Relaxed point defects in SrRh2O4 (Pmmn)

Each is one defect in a periodic cell, named by the atoms that it adds and removes. Nearby atoms may have rearranged, and its site needn't be the most stable one. Unless it was free, the lattice is the bulk crystal's, which may come from another functional.

O in place of one Rh atom (O65Rh31Sr16, charge -5), relaxed in r2SCAN:
112
Lattice="12.3529 0 0 6.1765 0 10.714 6.1765 -11.3265 0" pbc="T T T"
Sr 12.13 -2.344 0.016
Sr 7.534 -8.682 0.648
Sr 13.897 -8.504 0.742
O 10.725 -4.712 0.785
O 7.713 -4.693 0.865
O 13.851 -4.651 0.929
O 4.609 -4.575 0.882
O 4.619 -1.071 0.895
O 10.515 -0.952 0.882
O 7.677 -0.949 0.877
O 1.636 -1.096 0.994
O 9.268 -10.262 1.714
O 15.463 -6.709 1.729
Sr 9.132 -2.805 1.68
O 12.293 -10.23 1.751
O 15.413 -10.191 1.798
O 12.32 -6.773 1.768
O 6.131 -6.691 1.757
O 9.239 -6.745 1.773
O 18.506 -10.104 1.989
O 11.501 -2.832 2.277
Rh 16.97 -11.304 2.644
Rh 10.796 -5.636 2.643
Rh 4.61 -0.044 2.645
Rh 13.863 -11.281 2.659
Rh 7.701 -11.222 2.676
Rh 13.887 -5.758 2.683
Rh 7.698 -5.679 2.662
Rh 4.624 -5.587 2.654
Sr 13.803 -2.816 2.732
Sr 10.719 -8.507 2.78
Sr 16.959 -8.471 2.84
O 6.169 -1 3.55
O 9.219 -1.022 3.541
O 12.397 -4.768 3.643
O 6.179 -4.626 3.566
O 9.251 -4.632 3.553
O 15.407 -4.619 3.578
O 3.08 -1.049 3.584
O 12.388 -0.882 3.65
O 10.781 -10.285 4.417
O 13.877 -10.235 4.436
O 7.698 -6.707 4.445
O 10.791 -6.705 4.422
O 16.974 -6.643 4.434
O 16.971 -10.249 4.456
O 20.09 -10.181 4.462
O 13.928 -6.777 4.465
Sr 4.771 -2.792 4.462
Sr 10.862 -2.794 4.514
Rh 9.253 -11.281 5.345
Rh 12.326 -11.289 5.319
Rh 15.43 -11.286 5.313
Rh 9.261 -5.683 5.326
Rh 18.514 -5.662 5.336
Rh 18.523 -11.21 5.362
Rh 12.352 -5.751 5.363
Rh 15.434 -5.67 5.353
Sr 20.031 -8.476 6.139
Sr 13.882 -8.525 6.152
O 7.717 -4.696 6.232
O 10.823 -4.657 6.19
O 16.971 -4.59 6.215
O 4.616 -1.038 6.19
O 7.696 -0.966 6.177
O 10.814 -0.986 6.193
O 13.876 -4.692 6.262
O 13.882 -0.947 6.257
O 12.318 -10.222 7.118
O 15.482 -10.222 7.104
O 21.592 -10.18 7.132
O 9.276 -6.718 7.139
O 15.452 -6.739 7.146
O 18.452 -10.175 7.189
O 12.302 -6.757 7.197
O 18.497 -6.726 7.152
Sr 7.655 -2.797 7.698
Sr 14.096 -2.795 7.885
Rh 13.878 -11.251 8
Rh 20.038 -11.21 8.03
Rh 13.874 -5.73 8.043
Rh 20.061 -5.702 8.035
Rh 10.792 -5.578 8.009
Rh 16.975 -5.584 8.022
Rh 10.783 -0.049 7.999
Rh 16.966 -0.021 8.025
Sr 10.789 -8.488 8.204
Sr 16.914 -8.508 8.245
O 6.194 -1.114 8.656
O 15.393 -4.655 8.917
O 12.369 -4.56 8.893
O 18.552 -4.595 8.926
O 9.216 -4.536 8.893
O 9.215 -1.108 8.861
O 12.363 -1.074 8.892
O 15.372 -0.949 8.916
O 14.093 -10.168 9.653
O 22.998 -10.193 9.719
O 16.938 -10.356 9.78
O 19.93 -10.164 9.755
O 13.799 -6.745 9.802
O 16.992 -6.673 9.771
O 20.082 -6.681 9.819
O 10.765 -6.592 9.789
Sr 10.805 -2.788 9.95
Rh 18.486 -11.313 10.688
Rh 21.554 -11.194 10.667
Rh 15.4 -5.733 10.671
Rh 18.506 -5.67 10.694
Rh 9.239 -5.606 10.701
Rh 12.324 -5.638 10.694
Rh 9.216 -0.026 10.675

O in place of one Rh atom (O65Rh31Sr16, charge -2, atomic moments summing to 0.9 μB), loosely relaxed in r2SCAN:
112
Lattice="12.3529 0 0 6.1765 0 10.714 6.1765 -11.3265 0" pbc="T T T"
Rh 6.175 -5.698 0.025
Rh 9.261 -5.698 0.026
Rh 12.357 -5.652 0.039
Rh 15.432 -5.652 0.039
O 1.548 -1.132 0.553
Sr 13.884 -8.501 0.805
O 4.658 -1.096 0.825
O 10.789 -1.092 0.825
O 7.717 -4.706 0.911
O 4.636 -4.616 0.904
O 10.799 -4.615 0.905
O 7.723 -1 0.87
Sr 7.72 -8.728 1.029
O 13.894 -4.636 0.953
O 9.512 -10.288 1.576
O 18.29 -10.279 1.584
O 12.345 -10.271 1.736
O 15.447 -10.265 1.734
O 6.158 -6.726 1.814
O 9.277 -6.725 1.814
O 12.325 -6.715 1.821
O 15.46 -6.717 1.821
Sr 7.721 -2.838 2.46
Sr 13.898 -2.488 2.503
Rh 4.649 -0.105 2.608
Rh 10.797 -0.1 2.608
Rh 13.898 -11.281 2.65
Rh 7.717 -5.721 2.707
Rh 13.893 -5.678 2.712
Rh 4.627 -5.603 2.693
Rh 10.808 -5.603 2.693
Sr 10.653 -8.539 2.902
Sr 17.093 -8.532 2.872
O 6.207 -4.591 3.577
O 9.228 -4.589 3.578
O 12.372 -4.603 3.606
O 15.417 -4.604 3.606
O 3.265 -1.212 3.595
O 12.181 -1.206 3.594
O 6.228 -1.111 3.552
O 9.218 -1.108 3.551
O 7.779 -9.13 3.682
O 10.845 -10.406 4.394
O 16.959 -10.393 4.389
O 13.899 -10.302 4.445
O 20.092 -10.365 4.533
O 13.894 -6.725 4.479
O 7.718 -6.599 4.525
O 10.79 -6.641 4.473
O 17 -6.645 4.47
Sr 4.684 -2.884 4.594
Sr 10.759 -2.881 4.591
Rh 3.131 -0.066 5.271
Rh 12.322 -0.057 5.264
Rh 6.191 -0.039 5.323
Rh 9.261 -0.032 5.319
Rh 12.352 -5.685 5.381
Rh 15.437 -5.687 5.379
Rh 9.266 -5.63 5.388
Rh 18.522 -5.632 5.387
Sr 20.074 -8.474 6.036
Sr 13.897 -8.514 6.108
O 4.643 -1.082 6.211
O 10.813 -1.071 6.203
O 13.899 -1.015 6.201
O 7.717 -4.656 6.307
O 13.896 -4.734 6.305
O 10.839 -4.626 6.29
O 16.949 -4.629 6.29
O 7.728 -1.01 6.251
O 12.328 -10.271 7.111
O 15.474 -10.268 7.109
O 18.516 -10.261 7.086
O 21.64 -10.265 7.086
O 12.323 -6.774 7.177
O 15.468 -6.775 7.177
O 9.284 -6.724 7.162
O 18.506 -6.724 7.163
Sr 13.899 -2.854 7.81
Sr 7.72 -2.835 7.88
Rh 13.902 -11.279 8.007
Rh 20.077 -11.274 7.976
Rh 10.824 -0.079 7.968
Rh 16.979 -0.079 7.971
Rh 13.895 -5.779 8.088
Rh 20.071 -5.729 8.071
Rh 10.811 -5.625 8.055
Rh 16.98 -5.626 8.056
Sr 10.79 -8.517 8.243
Sr 17.004 -8.517 8.242
O 6.19 -1.099 8.842
O 9.259 -1.101 8.837
O 9.242 -4.606 8.943
O 12.387 -4.629 8.943
O 15.404 -4.63 8.945
O 18.548 -4.605 8.942
O 12.383 -1.092 8.868
O 15.417 -1.093 8.869
O 16.993 -10.384 9.759
O 23.16 -10.382 9.761
O 13.901 -10.306 9.807
O 20.075 -10.279 9.781
O 10.786 -6.667 9.835
O 17.003 -6.666 9.836
O 13.895 -6.764 9.895
O 20.071 -6.706 9.865
Sr 10.813 -2.869 9.924
Sr 16.983 -2.867 9.926
Rh 6.183 -0.054 10.667
Rh 9.264 -0.058 10.665
Rh 12.362 -0.018 10.664
Rh 15.436 -0.016 10.664

O in place of one Rh atom (O65Rh31Sr16, charge -4, atomic moments summing to 0.9 μB), loosely relaxed in r2SCAN:
112
Lattice="12.3529 0 0 6.1765 0 10.714 6.1765 -11.3265 0" pbc="T T T"
Sr 12.132 -2.394 0.014
Sr 7.561 -8.653 0.676
Sr 13.879 -8.478 0.756
O 10.722 -4.708 0.78
O 7.708 -4.698 0.86
O 4.609 -4.578 0.878
O 13.847 -4.642 0.924
O 4.62 -1.059 0.884
O 7.711 -0.928 0.869
O 10.506 -0.945 0.886
O 1.631 -1.088 0.99
O 9.269 -10.263 1.717
O 12.3 -10.233 1.749
O 15.459 -6.706 1.73
Sr 9.114 -2.832 1.696
O 15.426 -10.186 1.782
O 12.316 -6.763 1.769
O 6.128 -6.692 1.757
O 9.239 -6.746 1.773
O 18.506 -10.102 1.988
O 11.48 -2.807 2.268
Rh 16.976 -11.302 2.646
Rh 10.792 -5.631 2.641
Rh 4.613 -0.043 2.644
Rh 13.871 -11.273 2.659
Rh 7.702 -11.221 2.675
Rh 7.696 -5.679 2.661
Rh 13.886 -5.749 2.681
Rh 4.62 -5.583 2.653
Sr 13.799 -2.814 2.738
Sr 10.722 -8.502 2.787
Sr 16.962 -8.457 2.846
O 9.225 -1.012 3.538
O 12.392 -4.758 3.639
O 6.178 -4.626 3.564
O 9.246 -4.63 3.555
O 15.406 -4.612 3.577
O 3.081 -1.044 3.582
O 6.178 -0.99 3.55
O 12.388 -0.88 3.649
O 10.783 -10.29 4.417
O 16.974 -10.259 4.443
O 13.879 -10.236 4.433
O 7.695 -6.705 4.442
O 10.79 -6.698 4.419
O 16.972 -6.637 4.434
O 20.093 -10.189 4.462
O 13.925 -6.771 4.458
Sr 4.775 -2.796 4.463
Sr 10.858 -2.799 4.522
Rh 9.254 -11.283 5.345
Rh 12.331 -11.282 5.321
Rh 15.431 -11.283 5.316
Rh 9.258 -5.682 5.325
Rh 18.513 -5.66 5.336
Rh 18.525 -11.212 5.363
Rh 12.349 -5.746 5.359
Rh 15.432 -5.666 5.35
Sr 13.885 -8.513 6.143
Sr 20.03 -8.469 6.131
O 7.716 -4.697 6.231
O 10.819 -4.657 6.191
O 16.969 -4.589 6.215
O 4.625 -1.026 6.202
O 7.698 -0.953 6.189
O 10.813 -0.981 6.195
O 13.873 -4.694 6.26
O 13.881 -0.942 6.262
O 12.315 -10.218 7.128
O 15.475 -10.23 7.113
O 21.6 -10.19 7.136
O 9.274 -6.721 7.137
O 15.452 -6.74 7.142
O 18.462 -10.186 7.198
O 12.296 -6.761 7.188
O 18.495 -6.728 7.15
Sr 7.659 -2.804 7.692
Sr 14.087 -2.813 7.878
Rh 13.875 -11.251 8.01
Rh 20.045 -11.217 8.033
Rh 13.871 -5.736 8.04
Rh 20.057 -5.705 8.032
Rh 10.79 -5.578 8.006
Rh 16.973 -5.585 8.019
Rh 10.784 -0.052 8.004
Rh 16.969 -0.025 8.02
Sr 10.788 -8.468 8.189
Sr 16.915 -8.506 8.243
O 6.184 -1.11 8.658
O 15.387 -4.662 8.914
O 12.367 -4.566 8.892
O 18.551 -4.595 8.923
O 9.214 -4.539 8.89
O 9.209 -1.105 8.867
O 12.369 -1.068 8.898
O 15.385 -0.969 8.916
O 14.081 -10.187 9.674
O 22.967 -10.236 9.699
O 16.94 -10.365 9.788
O 19.971 -10.187 9.777
O 13.799 -6.752 9.799
O 16.991 -6.675 9.769
O 20.079 -6.682 9.818
O 10.759 -6.599 9.788
Sr 10.805 -2.8 9.947
Rh 18.491 -11.314 10.689
Rh 21.585 -11.207 10.663
Rh 15.399 -5.736 10.669
Rh 18.502 -5.67 10.692
Rh 9.236 -5.605 10.7
Rh 12.321 -5.644 10.691
Rh 9.209 -0.026 10.681

Sr in place of one O atom (O63Rh32Sr17, charge +2), loosely relaxed in r2SCAN:
112
Lattice="12.3529 0 0 6.1765 0 10.714 6.1765 -11.3265 0" pbc="T T T"
Rh 3.116 -5.675 0.008
Rh 6.215 -5.674 0.011
Rh 9.303 -5.67 0.01
Rh 12.377 -5.671 0.003
Rh 0.035 -0.016 0.003
Sr 7.85 -8.528 0.61
Sr 13.825 -8.531 0.598
O 4.663 -4.674 0.934
O 13.922 -4.718 0.939
O 10.843 -4.635 0.898
O 4.65 -1.072 0.881
O 1.573 -0.971 0.922
O 7.738 -1.003 0.933
O 10.84 -1.029 0.921
O 7.759 -4.716 0.954
O 15.44 -10.241 1.742
O 9.332 -10.283 1.791
O 12.329 -10.292 1.771
O 18.593 -10.231 1.77
O 6.239 -6.803 1.755
O 9.339 -6.753 1.789
O 12.347 -6.75 1.785
O 15.441 -6.798 1.751
Sr 7.749 -2.851 2.515
Sr 13.921 -2.851 2.477
Rh 17.018 -11.288 2.647
Rh 13.901 -11.266 2.676
Rh 7.771 -5.777 2.693
Rh 13.914 -5.769 2.689
Rh 4.663 -5.747 2.654
Rh 10.843 -5.623 2.681
Rh 4.65 -0.092 2.668
Rh 7.764 -11.261 2.768
Sr 10.837 -8.526 2.905
Sr 15.418 -8.524 3.531
Sr 18.61 -8.515 3.541
O 6.209 -4.726 3.571
O 15.475 -4.714 3.562
O 9.268 -4.633 3.591
O 12.415 -4.623 3.585
O 3.064 -1.074 3.582
O 6.228 -1.081 3.577
O 9.29 -0.985 3.555
O 12.398 -0.985 3.563
O 10.804 -10.383 4.441
O 17.039 -10.198 4.424
O 17.016 -6.831 4.448
O 13.883 -10.2 4.486
O 7.793 -6.85 4.512
O 13.899 -6.815 4.506
O 10.847 -6.654 4.468
Sr 4.659 -2.878 4.577
Sr 10.837 -2.812 4.576
Rh 15.48 -11.262 5.344
Rh 18.642 -11.274 5.301
Rh 15.382 -0.017 5.31
Rh 18.56 -5.755 5.368
Rh 9.308 -5.69 5.374
Rh 12.38 -5.678 5.373
Rh 15.476 -5.744 5.364
Rh 6.176 -0.005 5.352
O 7.72 -4.726 6.243
O 13.966 -4.718 6.247
O 17.024 -4.7 6.203
O 10.837 -4.613 6.225
O 4.655 -1.062 6.209
O 7.779 -0.955 6.224
O 10.833 -0.972 6.18
O 13.888 -0.994 6.213
Sr 13.789 -8.512 6.384
Sr 20.216 -8.507 6.437
O 18.562 -10.261 7.148
O 12.316 -10.295 7.168
O 21.669 -10.314 7.159
O 15.485 -10.245 7.157
O 15.486 -6.763 7.176
O 18.544 -6.769 7.186
O 9.348 -6.719 7.195
O 12.334 -6.714 7.189
Sr 13.926 -2.856 7.826
Sr 7.748 -2.833 7.803
Rh 13.922 -11.291 8.031
Rh 20.093 -11.321 8.027
Rh 10.841 -5.576 8.045
Rh 17.017 -5.622 8.032
Rh 10.842 -0.067 8.002
Rh 17 -0.113 8.02
Rh 13.932 -5.721 8.05
Rh 20.102 -5.716 8.05
Sr 17.004 -8.519 8.234
Sr 10.845 -8.516 8.33
O 9.257 -4.583 8.938
O 12.421 -4.584 8.943
O 15.457 -4.61 8.925
O 18.577 -4.607 8.921
O 6.234 -1.096 8.925
O 9.276 -1.072 8.901
O 12.385 -1.101 8.902
O 15.434 -1.124 8.924
O 17.015 -10.387 9.793
O 23.179 -10.41 9.794
O 13.923 -10.319 9.797
O 20.096 -10.345 9.788
O 13.931 -6.694 9.815
O 20.105 -6.697 9.809
O 10.844 -6.617 9.804
O 17.014 -6.646 9.807
Sr 10.831 -2.864 9.965
Sr 17.018 -2.832 9.969
Rh 9.291 -0.024 10.713
Rh 12.369 -0.045 10.703
Rh 15.461 -0.038 10.708

Sr in place of one O atom (O63Rh32Sr17, charge -2), loosely relaxed in r2SCAN:
112
Lattice="12.3529 0 0 6.1765 0 10.714 6.1765 -11.3265 0" pbc="T T T"
Rh 9.225 -11.317 0.007
Rh 12.386 -5.675 0.013
Rh 6.128 -0.025 0.007
Rh 15.486 -5.735 0.074
Sr 7.832 -8.471 0.747
Sr 13.823 -8.539 0.757
O 7.719 -4.684 0.779
O 10.818 -4.531 0.836
O 10.761 -1.167 0.842
O 13.942 -4.709 0.925
O 7.64 -1.063 0.882
O 1.511 -0.985 0.908
O 4.565 -1.018 0.9
O 4.704 -4.72 0.954
Sr 9.009 -2.903 1.607
O 6.369 -6.854 1.672
O 15.291 -6.919 1.724
O 9.501 -6.815 1.661
O 15.392 -10.376 1.775
O 9.263 -10.252 1.8
O 12.312 -10.319 1.818
O 18.431 -10.291 1.758
O 12.309 -6.715 1.796
Sr 13.949 -2.882 2.438
Rh 7.629 -5.575 2.627
Rh 10.813 -5.571 2.648
Rh 20.018 -11.244 2.672
Rh 13.931 -5.776 2.694
Rh 4.584 -0.06 2.692
Rh 7.665 -0.063 2.688
Rh 10.764 -0.075 2.65
Sr 10.822 -8.472 2.867
Sr 17.04 -8.115 2.853
Rh 5.226 -4.75 3.018
O 12.362 -1.062 3.547
O 15.405 -4.688 3.614
O 12.406 -4.553 3.582
O 9.238 -4.442 3.568
O 9.213 -1.207 3.575
O 6.094 -1.068 3.625
O 2.981 -1.005 3.574
O 16.924 -10.368 4.398
O 7.642 -6.567 4.425
O 10.759 -6.602 4.417
Sr 7.347 -3.017 4.446
O 13.875 -10.359 4.454
O 10.783 -10.318 4.469
O 20.014 -10.246 4.464
O 13.852 -6.769 4.469
Sr 10.988 -2.853 4.661
O 16.965 -6.905 4.844
Sr 16.387 -2.873 4.835
Rh 18.486 -11.314 5.335
Rh 12.336 -5.673 5.347
Rh 9.222 -5.615 5.342
Rh 9.243 -0.051 5.341
Rh 21.565 -11.275 5.359
Rh 15.42 -5.758 5.393
Rh 18.409 -5.603 5.353
Rh 6.132 -0.004 5.367
Sr 13.928 -8.514 6.104
Sr 19.927 -8.362 6.057
O 13.861 -4.658 6.24
O 13.86 -0.986 6.242
O 16.893 -4.664 6.337
O 7.677 -4.6 6.3
O 10.811 -4.613 6.268
O 7.681 -1.081 6.268
O 10.797 -1.064 6.251
O 4.579 -1.002 6.252
O 15.436 -10.303 7.118
O 18.47 -10.274 7.134
O 12.321 -6.769 7.128
O 9.274 -6.732 7.11
O 12.312 -10.261 7.173
O 21.589 -10.249 7.162
O 15.435 -6.773 7.229
O 18.558 -6.889 7.448
Sr 13.786 -2.857 7.855
Rh 13.874 -11.291 8.041
Rh 20.03 -11.28 8.032
Rh 13.882 -5.729 8.033
Rh 10.807 -5.633 8.034
Sr 7.861 -2.867 8.019
Rh 10.782 -0.073 8.029
Rh 16.944 -0.053 8.025
Rh 16.994 -5.663 8.066
Rh 20.095 -5.746 8.087
Sr 10.771 -8.502 8.223
Sr 16.947 -8.51 8.238
O 12.349 -4.608 8.912
O 15.397 -4.568 8.882
O 18.588 -4.614 8.931
O 6.185 -1.084 8.888
O 12.333 -1.077 8.932
O 15.38 -1.11 8.88
O 9.308 -4.589 8.973
O 9.237 -1.065 8.954
Sr 17.066 -2.871 9.661
O 23.104 -10.385 9.815
O 13.833 -10.301 9.812
O 16.954 -10.35 9.811
O 20.043 -10.332 9.825
O 13.957 -6.753 9.769
O 10.809 -6.716 9.807
O 17.039 -6.683 9.844
O 20.09 -6.725 9.851
Sr 10.907 -2.937 10.151
Rh 12.367 -5.738 10.707
Rh 15.465 -5.692 10.676
Rh 15.385 -0.062 10.7
Rh 18.486 -0.026 10.705

Sr in place of one O atom (O63Rh32Sr17, charge +1, atomic moments summing to 1 μB), relaxed in r2SCAN:
112
Lattice="12.3529 0 0 6.1765 0 10.714 6.1765 -11.3265 0" pbc="T T T"
Rh 3.108 -5.674 0.003
Rh 6.21 -5.675 0.008
Rh 9.297 -5.67 0.005
Rh 12.372 -5.67 0.001
Rh 6.198 -0.045 0.004
Rh 9.291 -0.039 0.007
Sr 7.849 -8.557 0.61
Sr 13.815 -8.527 0.607
O 1.581 -1.111 0.748
O 4.657 -4.675 0.928
O 13.916 -4.716 0.937
O 10.837 -4.635 0.893
O 4.659 -1.082 0.887
O 7.745 -1.013 0.947
O 10.847 -1.034 0.93
O 7.753 -4.713 0.951
O 15.44 -10.236 1.746
O 18.596 -10.239 1.74
O 15.437 -6.797 1.747
O 9.347 -10.296 1.758
O 12.337 -10.289 1.781
O 6.234 -6.805 1.751
O 9.332 -6.755 1.782
O 12.34 -6.75 1.783
Sr 13.915 -2.784 2.438
Sr 7.75 -2.85 2.53
Rh 13.909 -11.264 2.685
Rh 17.033 -11.285 2.654
Rh 7.765 -5.777 2.688
Rh 13.91 -5.759 2.685
Rh 17.011 -5.745 2.651
Rh 10.839 -5.623 2.677
Rh 4.649 -0.095 2.674
Rh 7.775 -11.193 2.791
Sr 10.812 -8.54 2.902
Sr 15.42 -8.526 3.533
Sr 18.614 -8.546 3.531
O 6.204 -4.724 3.566
O 15.471 -4.711 3.557
O 9.265 -4.632 3.587
O 12.41 -4.621 3.578
O 3.074 -1.075 3.598
O 6.235 -1.08 3.589
O 9.297 -0.982 3.565
O 12.403 -0.975 3.576
O 17.041 -10.193 4.441
O 17.013 -6.828 4.443
O 10.808 -10.381 4.453
O 13.885 -10.181 4.483
O 7.785 -6.85 4.506
O 13.898 -6.811 4.503
O 10.844 -6.657 4.461
Sr 4.639 -2.848 4.58
Sr 10.861 -2.775 4.582
Rh 18.661 -11.244 5.335
Rh 15.382 -0.005 5.342
Rh 15.48 -11.263 5.355
Rh 18.556 -5.755 5.362
Rh 9.305 -5.691 5.368
Rh 12.375 -5.676 5.366
Rh 15.474 -5.74 5.359
Rh 6.183 -0.002 5.36
O 7.717 -4.728 6.238
O 13.96 -4.714 6.245
O 17.021 -4.696 6.197
O 10.833 -4.612 6.216
O 4.701 -1.084 6.237
O 7.78 -0.96 6.219
O 10.783 -1.008 6.22
O 13.892 -0.979 6.242
Sr 13.792 -8.517 6.379
Sr 20.216 -8.527 6.424
O 12.322 -10.287 7.177
O 21.674 -10.298 7.192
O 15.486 -10.239 7.167
O 18.565 -10.246 7.189
O 15.481 -6.762 7.171
O 18.539 -6.769 7.177
O 9.343 -6.722 7.187
O 12.332 -6.715 7.182
Sr 7.748 -2.832 7.8
Sr 13.925 -2.847 7.832
Rh 13.927 -11.299 8.025
Rh 13.928 -5.72 8.047
Rh 20.097 -5.72 8.043
Rh 10.836 -5.578 8.036
Rh 17.012 -5.622 8.025
Rh 10.843 -0.066 8.015
Rh 17.008 -0.109 8.03
Rh 20.098 -11.314 8.051
Sr 17.007 -8.522 8.237
Sr 10.835 -8.522 8.331
O 9.253 -4.588 8.931
O 12.414 -4.584 8.939
O 15.455 -4.607 8.922
O 18.573 -4.61 8.915
O 6.234 -1.107 8.904
O 9.281 -1.087 8.88
O 12.388 -1.103 8.916
O 15.443 -1.127 8.935
O 17.035 -10.367 9.81
O 23.173 -10.394 9.809
O 13.931 -10.335 9.786
O 20.103 -10.342 9.814
O 13.925 -6.7 9.814
O 20.098 -6.7 9.805
O 10.838 -6.615 9.798
O 17.008 -6.644 9.801
Sr 10.811 -2.853 9.964
Sr 17.04 -2.82 9.972
Rh 6.224 -0.04 10.705
Rh 9.295 -0.05 10.698

Sr in place of one O atom (O63Rh32Sr17, charge -1, atomic moments summing to 1 μB), loosely relaxed in r2SCAN:
112
Lattice="12.3529 0 0 6.1765 0 10.714 6.1765 -11.3265 0" pbc="T T T"
Rh 9.229 -11.32 0.005
Rh 12.387 -5.669 0.008
Rh 6.127 -0.031 0.007
Rh 15.48 -5.737 0.072
Sr 7.842 -8.487 0.736
Sr 13.82 -8.543 0.756
O 7.716 -4.684 0.787
O 10.822 -4.535 0.833
O 10.764 -1.164 0.843
O 13.944 -4.708 0.925
O 7.639 -1.072 0.883
O 1.512 -0.983 0.905
O 4.566 -1.03 0.903
O 4.713 -4.775 1.005
Sr 9.028 -2.9 1.607
O 6.384 -6.869 1.67
O 15.29 -6.914 1.722
O 9.476 -6.787 1.678
O 15.387 -10.383 1.778
O 9.269 -10.255 1.798
O 12.313 -10.326 1.819
O 18.43 -10.291 1.757
O 12.307 -6.706 1.796
Sr 13.911 -2.872 2.431
Rh 7.647 -5.599 2.624
Rh 20.019 -11.242 2.67
Rh 13.928 -5.772 2.693
Rh 10.815 -5.564 2.652
Rh 4.583 -0.064 2.691
Rh 7.663 -0.07 2.688
Rh 10.766 -0.075 2.65
Sr 17.031 -8.154 2.837
Sr 10.819 -8.471 2.869
Rh 5.284 -4.787 3.031
O 12.363 -1.058 3.547
O 15.393 -4.672 3.617
O 12.406 -4.556 3.583
O 9.236 -4.44 3.575
O 9.219 -1.211 3.578
O 6.088 -1.084 3.625
O 2.978 -1.008 3.57
O 16.924 -10.366 4.397
O 7.634 -6.574 4.422
O 10.752 -6.596 4.42
O 13.872 -10.367 4.454
O 10.786 -10.322 4.468
O 20.017 -10.248 4.461
O 13.848 -6.762 4.47
Sr 7.436 -2.931 4.501
Sr 11.014 -2.85 4.672
O 16.954 -6.913 4.834
Sr 16.357 -2.854 4.861
Rh 18.487 -11.311 5.334
Rh 12.33 -5.671 5.348
Rh 9.216 -5.613 5.343
Rh 18.395 -5.6 5.314
Rh 9.247 -0.049 5.343
Rh 21.565 -11.275 5.357
Rh 15.41 -5.756 5.391
Rh 6.13 -0.01 5.367
Sr 13.922 -8.519 6.1
Sr 19.95 -8.385 6.062
O 13.858 -4.654 6.239
O 13.861 -0.986 6.242
O 16.887 -4.659 6.317
O 7.654 -4.591 6.285
O 10.8 -4.616 6.269
O 7.684 -1.082 6.274
O 10.8 -1.059 6.252
O 4.577 -1.004 6.256
O 15.437 -10.301 7.118
O 18.473 -10.273 7.134
O 12.318 -6.761 7.129
O 9.267 -6.725 7.11
O 12.313 -10.269 7.167
O 21.588 -10.253 7.161
O 15.431 -6.763 7.217
O 18.552 -6.851 7.385
Sr 13.778 -2.854 7.862
Rh 13.876 -11.289 8.043
Rh 20.029 -11.282 8.034
Rh 13.879 -5.726 8.031
Rh 10.802 -5.634 8.037
Sr 7.86 -2.864 8.042
Rh 10.784 -0.071 8.03
Rh 16.943 -0.054 8.027
Rh 16.99 -5.653 8.055
Rh 20.088 -5.739 8.077
Sr 10.775 -8.505 8.227
Sr 16.955 -8.506 8.223
O 12.344 -4.612 8.921
O 15.397 -4.57 8.881
O 18.583 -4.612 8.925
O 6.187 -1.081 8.888
O 12.329 -1.08 8.934
O 15.378 -1.109 8.88
O 9.304 -4.593 8.981
O 9.241 -1.064 8.954
Sr 17.064 -2.863 9.659
O 23.102 -10.387 9.817
O 13.838 -10.305 9.809
O 16.957 -10.348 9.811
O 20.039 -10.337 9.828
O 10.809 -6.715 9.812
O 13.952 -6.744 9.77
O 17.037 -6.671 9.832
O 20.1 -6.713 9.843
Sr 10.904 -2.95 10.151
Rh 12.372 -5.749 10.712
Rh 15.464 -5.685 10.673
Rh 15.383 -0.065 10.701
Rh 18.487 -0.025 10.704
